Relaxed structures: Fm-3m Al(110) on Cmc21 Sr2Nb2O7(010)

2 cells of Al(110) on 1 of Sr2Nb2O7(010), with [001] along [100]; the film is strained by +1.6% and −0.4% in the plane and −0.1% along its normal. The learned potential PET-MAD placed the film on the substrate, for up to three pairs of terminations. DFT then relaxed up to 6 Å on each side of the interface, with the rest of the substrate held and the rest of the film rigid, and the same atoms of each slab alone.

The interface (Al18Nb8O28Sr8), relaxed in r2SCAN+rVV10:
62
Lattice="3.9609 0 0 0 5.7132 0 0 0 51.2" pbc="T T F"
O 0.002 1.044 6.852
O 0.003 3.892 7.23
Sr 1.982 2.408 7.542
Nb 0.004 5.456 8.124
O 1.982 5.666 8.506
O 0.002 1.749 9.533
O 0.002 4.607 10.078
Nb 0.012 2.877 10.988
Sr 1.985 0.021 11.14
O 1.982 2.993 11.223
O 0 1.424 12.329
O 0 4.28 12.745
O 1.98 0.142 13.84
Sr 1.98 2.875 13.915
Nb 0 0.006 14.091
O 0 1.74 15.009
O 0 4.558 15.512
O 1.98 2.883 16.565
Nb 0 2.689 16.867
O 0 1.18 17.878
Sr 1.98 5.352 18.035
O 0 3.9 18.28
O 1.98 1.043 20.121
Sr 0 2.495 20.366
O 1.98 4.036 20.523
Nb 1.98 5.546 21.534
O 0 0.026 21.837
O 1.98 1.701 22.889
O 1.98 4.597 23.392
Nb 1.98 2.863 24.31
Sr 0 0.018 24.486
O 0 2.998 24.561
O 1.98 1.424 25.656
O 1.98 4.28 26.072
Sr 0 2.963 27.223
O 0 0.143 27.266
Nb 1.981 0.108 27.282
O 1.981 1.759 28.44
O 1.981 4.6 28.85
O 0 2.92 29.931
Nb 1.981 2.984 30.078
Sr 0.001 0.053 30.465
O 1.981 1.466 31.36
O 1.981 4.32 31.488
Al 1.981 1.477 33.18
Al 1.981 4.329 33.282
Al 0.001 0.065 34.496
Al 0.001 2.892 34.53
Al 1.982 1.477 36.042
Al 1.982 4.343 36.06
Al 0.001 0.056 37.453
Al 0.001 2.909 37.457
Al 1.982 1.484 38.932
Al 1.982 4.34 38.932
Al 3.96 0.052 40.363
Al 3.96 2.909 40.363
Al 1.981 1.479 41.732
Al 1.981 4.335 41.732
Al 0 0.043 43.197
Al 0 2.9 43.197
Al 1.981 1.47 44.504
Al 1.981 4.326 44.504

The strained slab of Fm-3m Al(110) alone (Al18), relaxed in r2SCAN+rVV10:
18
Lattice="3.9609 0 0 0 5.7132 0 0 0 25.6" pbc="T T F"
Al 1.986 1.525 7.151
Al 1.986 4.382 7.151
Al 0.005 0.097 8.44
Al 0.005 2.954 8.44
Al 1.986 1.526 9.92
Al 1.986 4.383 9.92
Al 0.005 0.099 11.317
Al 0.005 2.955 11.317
Al 1.986 1.529 12.796
Al 1.986 4.386 12.796
Al 0.004 0.097 14.227
Al 0.004 2.954 14.227
Al 1.985 1.524 15.595
Al 1.985 4.38 15.595
Al 0.005 0.088 17.06
Al 0.005 2.945 17.06
Al 1.985 1.515 18.367
Al 1.985 4.372 18.367
